Relaxed surfaces of NbSe2 (P63/mmc)

Miller indices refer to the conventional cell with roughly a = 3.4 Å, c = 12.5 Å. A slab's termination, or an adsorbate's site, needn't be the most stable one. Unless it was free, the lattice is the bulk crystal's, which may come from another functional.

A (0001) slab (2 Nb and 4 Se atoms), relaxed in RPBE:
6
Lattice="3.4473 0 0 -1.7237 2.9855 0 0 0 24.3428" pbc="T T F"
Se 0 1.99 6.144
Nb 0 0 7.845
Se 0 1.99 9.545
Se 1.724 0.995 14.798
Nb 0 0 16.498
Se 1.724 0.995 18.199

A (0001) slab with N added as an adsorbate (1 N, 6 Nb and 12 Se atoms), relaxed in RPBE with the first 9 atoms held:
19
Lattice="0 5.971 0 -5.171 2.9855 0 0 0 24.3428" pbc="T T F"
Se -3.447 1.99 4.894
Se 0 1.99 4.894
Se -1.724 4.976 4.894
Nb 0 0 6.595
Nb -1.724 2.985 6.595
Nb -3.447 5.971 6.595
Se -3.447 1.99 8.295
Se 0 1.99 8.295
Se -1.724 4.976 8.295
Se -1.709 1.004 13.498
Se -3.447 3.964 13.498
Se -0.015 3.989 13.498
Nb 0 0 15.211
Nb -1.724 2.985 15.211
Nb -3.447 5.971 15.165
Se -1.645 1.041 17.003
Se -3.447 3.89 17.003
Se -0.079 4.026 17.003
N -3.447 5.971 17.279

A (0001) slab with N added as an adsorbate (1 N, 6 Nb and 12 Se atoms), relaxed in RPBE with the first 9 atoms held:
19
Lattice="0 5.971 0 -5.171 2.9855 0 0 0 24.3428" pbc="T T F"
Se -3.447 1.99 4.894
Se 0 1.99 4.894
Se -1.724 4.976 4.894
Nb 0 0 6.595
Nb -1.724 2.985 6.595
Nb -3.447 5.971 6.595
Se -3.447 1.99 8.295
Se 0 1.99 8.295
Se -1.724 4.976 8.295
Se -1.652 0.954 13.673
Se -0.072 3.939 13.673
Se -3.447 4.064 13.673
N -3.447 1.99 15.449
Nb -0.059 0.034 15.456
Nb -1.664 3.02 15.456
Nb -3.447 5.903 15.456
Se -1.653 0.955 17.24
Se -0.07 3.94 17.24
Se -3.447 4.062 17.24

A (0001) slab with O added as an adsorbate (6 Nb, 1 O and 12 Se atoms), relaxed in RPBE with the first 9 atoms held:
19
Lattice="0 5.971 0 -5.171 2.9855 0 0 0 24.3428" pbc="T T F"
Se -3.447 1.99 4.894
Se 0 1.99 4.894
Se -1.724 4.976 4.894
Nb 0 0 6.595
Nb -1.724 2.985 6.595
Nb -3.447 5.971 6.595
Se -3.447 1.99 8.295
Se 0 1.99 8.295
Se -1.724 4.976 8.295
Se -3.613 4.075 13.475
Se -0.164 4.077 13.475
Se -1.889 1.091 13.637
Nb -0.086 0.05 15.215
Nb -1.888 3.174 15.214
Nb -3.693 6.019 15.214
Se -1.891 1.092 16.805
Se -3.612 4.076 16.953
Se -0.165 4.075 16.953
O -1.895 1.094 18.477

A (0001) slab with O added as an adsorbate (6 Nb, 1 O and 12 Se atoms), relaxed in RPBE with the first 9 atoms held:
19
Lattice="0 5.971 0 -5.171 2.9855 0 0 0 24.3428" pbc="T T F"
Se -3.447 1.99 4.894
Se 0 1.99 4.894
Se -1.724 4.976 4.894
Nb 0 0 6.595
Nb -1.724 2.985 6.595
Nb -3.447 5.971 6.595
Se -3.447 1.99 8.295
Se 0 1.99 8.295
Se -1.724 4.976 8.295
Se -3.506 3.853 13.484
Se 0 3.924 13.464
Se -1.665 6.838 13.484
Nb -1.761 2.896 15.115
Nb -3.41 5.882 15.115
Nb 0 5.783 15.319
Se -3.269 3.993 16.852
Se -1.902 6.979 16.852
Se 0 3.491 17.026
O 0 5.274 17.356

A (0001) slab with O added as an adsorbate (6 Nb, 1 O and 12 Se atoms), relaxed in RPBE with the first 9 atoms held:
19
Lattice="0 5.971 0 -5.171 2.9855 0 0 0 24.3428" pbc="T T F"
Se -3.447 1.99 4.894
Se 0 1.99 4.894
Se -1.724 4.976 4.894
Nb 0 0 6.595
Nb -1.724 2.985 6.595
Nb -3.447 5.971 6.595
Se -3.447 1.99 8.295
Se 0 1.99 8.295
Se -1.724 4.976 8.295
Se -1.538 0.888 13.466
Se -0.186 3.873 13.466
Se -3.447 4.196 13.466
O -3.447 1.99 15.127
Nb -0.027 0.016 15.261
Nb -1.697 3.001 15.261
Nb -3.447 5.94 15.261
Se -1.601 0.924 17.056
Se -0.123 3.91 17.056
Se -3.447 4.122 17.056

A (0001) slab (6 Nb and 12 Se atoms), relaxed in RPBE with the first 9 atoms held:
18
Lattice="0 5.971 0 -5.171 2.9855 0 0 0 24.3428" pbc="T T F"
Se -3.447 1.99 4.894
Se 0 1.99 4.894
Se -1.724 4.976 4.894
Nb 0 0 6.595
Nb -1.724 2.985 6.595
Nb -3.447 5.971 6.595
Se -3.447 1.99 8.295
Se 0 1.99 8.295
Se -1.724 4.976 8.295
Se -3.447 3.34 13.52
Se 0 3.34 13.521
Se -1.724 6.325 13.52
Nb -1.724 2.345 15.221
Nb -3.447 5.33 15.221
Nb 0 5.331 15.218
Se -3.448 3.341 16.92
Se 0 3.341 16.919
Se -1.723 6.326 16.92

A (0001) slab with CO added as an adsorbate (1 C, 6 Nb, 1 O and 12 Se atoms), relaxed in RPBE with the first 9 atoms held:
20
Lattice="0 5.971 0 -5.171 2.9855 0 0 0 24.3428" pbc="T T F"
Se -3.447 1.99 4.894
Se 0 1.99 4.894
Se -1.724 4.976 4.894
Nb 0 0 6.595
Nb -1.724 2.985 6.595
Nb -3.447 5.971 6.595
Se -3.447 1.99 8.295
Se 0 1.99 8.295
Se -1.724 4.976 8.295
Se -0.01 3.564 13.364
Se -1.713 6.549 13.364
Se -3.447 3.647 13.736
Nb -1.435 2.5 15.218
Nb -0.288 5.485 15.218
C -3.447 2.245 15.264
Nb -3.447 5.892 15.252
Se -3.447 3.664 16.792
Se -0.043 3.588 17.091
Se -1.68 6.573 17.091
O -3.447 3.276 18.404

A (0001) slab with CO added as an adsorbate (1 C, 6 Nb, 1 O and 12 Se atoms), relaxed in RPBE with the first 9 atoms held:
20
Lattice="0 5.971 0 -5.171 2.9855 0 0 0 24.3428" pbc="T T F"
Se -3.447 1.99 4.894
Se 0 1.99 4.894
Se -1.724 4.976 4.894
Nb 0 0 6.595
Nb -1.724 2.985 6.595
Nb -3.447 5.971 6.595
Se -3.447 1.99 8.295
Se 0 1.99 8.295
Se -1.724 4.976 8.295
Se -3.433 3.899 13.418
Se -5.157 6.884 13.418
Se -1.71 6.884 13.418
Nb -1.71 2.904 15.117
Nb -3.433 5.889 15.117
Nb -5.157 8.875 15.117
Se -3.433 3.899 16.817
Se -5.157 6.884 16.817
Se -1.709 6.884 16.817
O -3.314 2.188 20.955
C -3.492 7.116 21.379

A (0001) slab with H added as an adsorbate (1 H, 8 Nb and 16 Se atoms), relaxed in r2SCAN with the first 12 atoms held:
25
Lattice="6.8947 0 0 -3.4473 5.971 0 0 0 24.3039" pbc="T T F"
Se 1.724 0.995 5.931
Se 5.171 0.995 5.931
Se 0 3.981 5.931
Se 3.447 3.981 5.931
Nb 0 0 7.607
Nb 3.447 0 7.607
Nb -1.724 2.985 7.607
Nb 1.724 2.985 7.607
Se 1.724 0.995 9.273
Se 5.171 0.995 9.273
Se 0 3.981 9.273
Se 3.447 3.981 9.273
Se 3.447 1.932 12.494
Se -1.708 4.945 12.498
Se 1.708 4.945 12.498
Se 0 1.95 12.672
Nb 1.858 3.022 14.192
Nb 5.037 3.022 14.192
Nb 3.447 5.777 14.192
Nb 0 5.934 14.188
Se 0 1.955 15.685
Se 3.447 1.935 15.911
Se -1.711 4.944 15.909
Se 1.711 4.944 15.909
H 0 1.964 17.161

A (0001) slab with H added as an adsorbate (1 H, 8 Nb and 16 Se atoms), relaxed in r2SCAN with the first 12 atoms held:
25
Lattice="6.8947 0 0 -3.4473 5.971 0 0 0 24.3039" pbc="T T F"
Se 1.724 0.995 5.931
Se 5.171 0.995 5.931
Se 0 3.981 5.931
Se 3.447 3.981 5.931
Nb 0 0 7.607
Nb 3.447 0 7.607
Nb -1.724 2.985 7.607
Nb 1.724 2.985 7.607
Se 1.724 0.995 9.273
Se 5.171 0.995 9.273
Se 0 3.981 9.273
Se 3.447 3.981 9.273
Se 3.447 1.99 12.49
Se -1.717 4.992 12.507
Se 1.717 4.992 12.507
Se 0 2.002 12.598
Nb 3.447 0.013 14.171
Nb 1.825 3.023 14.183
Nb 5.07 3.023 14.183
Nb 3.447 5.926 14.195
Se 3.447 1.983 15.892
Se 0 2.173 15.924
Se -1.691 4.976 15.879
Se 1.691 4.976 15.879
H 0 0.566 16.052

A (0001) slab with H added as an adsorbate (1 H, 8 Nb and 16 Se atoms), relaxed in r2SCAN with the first 12 atoms held:
25
Lattice="6.8947 0 0 -3.4473 5.971 0 0 0 24.3039" pbc="T T F"
Se 1.724 0.995 5.931
Se 5.171 0.995 5.931
Se 0 3.981 5.931
Se 3.447 3.981 5.931
Nb 0 0 7.607
Nb 3.447 0 7.607
Nb -1.724 2.985 7.607
Nb 1.724 2.985 7.607
Se 1.724 0.995 9.273
Se 5.171 0.995 9.273
Se 0 3.981 9.273
Se 3.447 3.981 9.273
Se 0 1.955 12.564
Se 3.447 1.99 12.636
Se -1.754 4.993 12.564
Se 1.754 4.993 12.564
Nb 0 0 14.262
Nb -1.665 3.019 14.265
Nb 1.665 3.019 14.265
H 0 3.981 14.268
Nb 0 5.903 14.265
Se 3.447 1.99 15.9
Se 0 1.955 15.973
Se -1.754 4.994 15.973
Se 1.754 4.994 15.973

A (0001) slab with N added as an adsorbate (1 N, 8 Nb and 16 Se atoms), relaxed in r2SCAN with the first 12 atoms held:
25
Lattice="6.8947 0 0 -3.4473 5.971 0 0 0 24.3039" pbc="T T F"
Se 1.724 0.995 5.931
Se 5.171 0.995 5.931
Se 0 3.981 5.931
Se 3.447 3.981 5.931
Nb 0 0 7.607
Nb 3.447 0 7.607
Nb -1.724 2.985 7.607
Nb 1.724 2.985 7.607
Se 1.724 0.995 9.273
Se 5.171 0.995 9.273
Se 0 3.981 9.273
Se 3.447 3.981 9.273
Se 0.013 1.986 12.611
Se 3.461 1.965 12.577
Se -1.695 4.943 12.612
Se 1.72 4.944 12.612
Nb -3.435 5.948 14.226
Nb 3.46 0.042 14.281
Nb 1.794 2.929 14.28
Nb 5.126 2.93 14.28
Se 0.014 2.049 16.02
Se 3.46 1.966 15.999
Se -1.647 4.913 16.027
Se 1.67 4.911 16.024
N 3.461 5.944 16.297

A (0001) slab with N added as an adsorbate (1 N, 8 Nb and 16 Se atoms), relaxed in r2SCAN with the first 12 atoms held:
25
Lattice="6.8947 0 0 -3.4473 5.971 0 0 0 24.3039" pbc="T T F"
Se 1.724 0.995 5.931
Se 5.171 0.995 5.931
Se 0 3.981 5.931
Se 3.447 3.981 5.931
Nb 0 0 7.607
Nb 3.447 0 7.607
Nb -1.724 2.985 7.607
Nb 1.724 2.985 7.607
Se 1.724 0.995 9.273
Se 5.171 0.995 9.273
Se 0 3.981 9.273
Se 3.447 3.981 9.273
Se 0 1.924 12.543
Se 3.447 1.99 12.55
Se -1.781 5.009 12.543
Se 1.781 5.009 12.543
Nb 0 0 14.247
Nb 3.447 0.035 14.261
Nb 1.754 2.968 14.261
Nb 5.141 2.968 14.261
N 0 3.981 14.269
Se 0 1.912 15.974
Se 3.447 1.99 15.98
Se -1.792 5.015 15.974
Se 1.792 5.015 15.974

A (0001) slab with S added as an adsorbate (8 Nb, 1 S and 16 Se atoms), relaxed in r2SCAN with the first 12 atoms held:
25
Lattice="6.8947 0 0 -3.4473 5.971 0 0 0 24.3039" pbc="T T F"
Se 1.724 0.995 5.931
Se 5.171 0.995 5.931
Se 0 3.981 5.931
Se 3.447 3.981 5.931
Nb 0 0 7.607
Nb 3.447 0 7.607
Nb -1.724 2.985 7.607
Nb 1.724 2.985 7.607
Se 1.724 0.995 9.273
Se 5.171 0.995 9.273
Se 0 3.981 9.273
Se 3.447 3.981 9.273
Se 3.463 1.942 12.487
Se -1.69 4.958 12.487
Se 1.722 4.958 12.487
Se 0.016 1.962 12.673
Nb 1.863 3.029 14.182
Nb 5.064 3.029 14.182
Nb 3.463 5.8 14.183
Nb 0.016 5.943 14.188
Se 0.016 1.963 15.717
Se 3.463 1.951 15.898
Se -1.697 4.954 15.898
Se 1.73 4.954 15.898
S 0.019 1.964 17.81

A (0001) slab with S added as an adsorbate (8 Nb, 1 S and 16 Se atoms), relaxed in r2SCAN with the first 12 atoms held:
25
Lattice="6.8947 0 0 -3.4473 5.971 0 0 0 24.3039" pbc="T T F"
Se 1.724 0.995 5.931
Se 5.171 0.995 5.931
Se 0 3.981 5.931
Se 3.447 3.981 5.931
Nb 0 0 7.607
Nb 3.447 0 7.607
Nb -1.724 2.985 7.607
Nb 1.724 2.985 7.607
Se 1.724 0.995 9.273
Se 5.171 0.995 9.273
Se 0 3.981 9.273
Se 3.447 3.981 9.273
Se 3.491 1.965 12.428
Se 0.021 1.959 12.604
Se -1.772 5.003 12.587
Se 1.761 4.973 12.604
Nb 3.431 0.053 14.188
Nb 1.896 2.886 14.163
Nb 5.117 2.974 14.188
Nb 6.864 0.018 14.354
Se 3.496 1.962 15.939
Se 0.013 2.226 15.903
Se 1.525 4.847 15.903
Se -1.613 4.912 15.863
S 6.435 0.266 16.986

A (0001) slab with H added as an adsorbate (1 H, 6 Nb and 12 Se atoms), relaxed in RPBE with the first 9 atoms held:
19
Lattice="0 5.971 0 -5.171 2.9855 0 0 0 24.3428" pbc="T T F"
Se -3.447 1.99 4.894
Se 0 1.99 4.894
Se -1.724 4.976 4.894
Nb 0 0 6.595
Nb -1.724 2.985 6.595
Nb -3.447 5.971 6.595
Se -3.447 1.99 8.295
Se 0 1.99 8.295
Se -1.724 4.976 8.295
Se -1.554 1.076 13.54
Se -5.016 7.072 13.54
Se -3.293 4.07 13.551
Nb -1.565 3.057 15.228
Nb -3.306 6.072 15.228
Nb -5.005 3.081 15.263
Se -1.607 1.106 16.95
Se -5.017 7.012 16.95
Se -3.153 4.151 17.028
H -4.598 3.316 17.13

A (0001) slab with H added as an adsorbate (1 H, 6 Nb and 12 Se atoms), relaxed in RPBE with the first 9 atoms held:
19
Lattice="0 5.971 0 -5.171 2.9855 0 0 0 24.3428" pbc="T T F"
Se -3.447 1.99 4.894
Se 0 1.99 4.894
Se -1.724 4.976 4.894
Nb 0 0 6.595
Nb -1.724 2.985 6.595
Nb -3.447 5.971 6.595
Se -3.447 1.99 8.295
Se 0 1.99 8.295
Se -1.724 4.976 8.295
Se -1.039 0.6 13.487
Se -2.779 3.587 13.482
Se -4.495 6.584 13.482
Nb -4.482 2.588 15.207
Nb -1.054 2.597 15.171
Nb -2.776 5.585 15.171
Se -1.083 0.625 16.885
Se -2.695 3.634 16.926
Se -4.494 6.488 16.926
H -4.171 2.408 17.041

A (0001) slab with H added as an adsorbate (1 H, 6 Nb and 12 Se atoms), relaxed in RPBE with the first 9 atoms held:
19
Lattice="0 5.971 0 -5.171 2.9855 0 0 0 24.3428" pbc="T T F"
Se -3.447 1.99 4.894
Se 0 1.99 4.894
Se -1.724 4.976 4.894
Nb 0 0 6.595
Nb -1.724 2.985 6.595
Nb -3.447 5.971 6.595
Se -3.447 1.99 8.295
Se 0 1.99 8.295
Se -1.724 4.976 8.295
Se -3.525 4.026 13.486
Se -1.802 7.011 13.486
Se -0.077 4.025 13.621
Nb -0.078 0.134 15.207
Nb -1.879 2.986 15.207
Nb -3.449 5.972 15.208
Se -0.078 4.026 16.775
Se -1.801 1.04 16.944
Se -3.525 4.025 16.944
H -0.077 4.025 18.266

A (0001) slab with H added as an adsorbate (1 H, 6 Nb and 12 Se atoms), relaxed in RPBE with the first 9 atoms held:
19
Lattice="0 5.971 0 -5.171 2.9855 0 0 0 24.3428" pbc="T T F"
Se -3.447 1.99 4.894
Se 0 1.99 4.894
Se -1.724 4.976 4.894
Nb 0 0 6.595
Nb -1.724 2.985 6.595
Nb -3.447 5.971 6.595
Se -3.447 1.99 8.295
Se 0 1.99 8.295
Se -1.724 4.976 8.295
Se -1.678 0.969 13.531
Se -3.447 4.034 13.531
Se -0.046 3.954 13.531
H -3.447 1.99 15.25
Nb -5.117 2.954 15.251
Nb -1.778 2.954 15.251
Nb -3.447 6.033 15.251
Se -1.68 0.97 16.969
Se -3.447 4.031 16.969
Se -0.044 3.955 16.969

A (0001) slab with OH added as an adsorbate (1 H, 6 Nb, 1 O and 12 Se atoms), relaxed in RPBE with the first 9 atoms held:
20
Lattice="0 5.971 0 -5.171 2.9855 0 0 0 24.3428" pbc="T T F"
Se -3.447 1.99 4.894
Se 0 1.99 4.894
Se -1.724 4.976 4.894
Nb 0 0 6.595
Nb -1.724 2.985 6.595
Nb -3.447 5.971 6.595
Se -3.447 1.99 8.295
Se 0 1.99 8.295
Se -1.724 4.976 8.295
Se -1.281 0.903 13.377
Se -4.733 6.874 13.376
Se -3.011 3.889 13.543
Nb -4.829 2.835 15.114
Nb -1.19 2.839 15.108
Nb -3.008 5.994 15.107
Se -3.018 3.895 16.604
Se -1.287 0.904 16.857
Se -4.735 6.873 16.856
O -3.09 3.88 18.453
H -2.463 4.577 18.732

A (0001) slab with OH added as an adsorbate (1 H, 6 Nb, 1 O and 12 Se atoms), relaxed in RPBE with the first 9 atoms held:
20
Lattice="0 5.971 0 -5.171 2.9855 0 0 0 24.3428" pbc="T T F"
Se -3.447 1.99 4.894
Se 0 1.99 4.894
Se -1.724 4.976 4.894
Nb 0 0 6.595
Nb -1.724 2.985 6.595
Nb -3.447 5.971 6.595
Se -3.447 1.99 8.295
Se 0 1.99 8.295
Se -1.724 4.976 8.295
Se -1.656 0.956 13.437
Se -0.067 3.942 13.437
Se -3.447 4.059 13.437
Nb -0.118 0.068 15.23
Nb -1.605 3.054 15.23
Nb -3.447 5.834 15.23
O -3.447 1.99 15.365
H -3.447 1.99 16.361
Se -1.587 0.916 17.082
Se -0.137 3.902 17.082
Se -3.447 4.139 17.082

A (0001) slab with C added as an adsorbate (1 C, 6 Nb and 12 Se atoms), relaxed in RPBE with the first 9 atoms held:
19
Lattice="0 5.971 0 -5.171 2.9855 0 0 0 24.3428" pbc="T T F"
Se -3.447 1.99 4.894
Se 0 1.99 4.894
Se -1.724 4.976 4.894
Nb 0 0 6.595
Nb -1.724 2.985 6.595
Nb -3.447 5.971 6.595
Se -3.447 1.99 8.295
Se 0 1.99 8.295
Se -1.724 4.976 8.295
Se -1.683 0.972 13.514
Se -3.447 4.027 13.514
Se -0.04 3.957 13.514
Nb -0.109 0.063 15.292
C -3.447 1.99 15.291
Nb -1.615 3.048 15.292
Nb -3.447 5.846 15.292
Se -1.683 0.972 17.074
Se -3.447 4.028 17.074
Se -0.041 3.957 17.074

A (0001) slab with Cl added as an adsorbate (1 Cl, 8 Nb and 16 Se atoms), relaxed in r2SCAN with the first 12 atoms held:
25
Lattice="6.8947 0 0 -3.4473 5.971 0 0 0 24.3039" pbc="T T F"
Se 1.724 0.995 5.931
Se 5.171 0.995 5.931
Se 0 3.981 5.931
Se 3.447 3.981 5.931
Nb 0 0 7.607
Nb 3.447 0 7.607
Nb -1.724 2.985 7.607
Nb 1.724 2.985 7.607
Se 1.724 0.995 9.273
Se 5.171 0.995 9.273
Se 0 3.981 9.273
Se 3.447 3.981 9.273
Se 3.483 1.896 12.479
Se -1.669 4.914 12.479
Se 1.741 4.913 12.479
Se 0.036 1.917 12.706
Nb 1.915 3.003 14.184
Nb 5.051 3.003 14.184
Nb 3.483 5.717 14.184
Nb 0.035 5.898 14.184
Se 0.035 1.917 15.59
Se 3.483 1.903 15.906
Se -1.675 4.91 15.907
Se 1.747 4.91 15.906
Cl 0.033 1.917 17.796
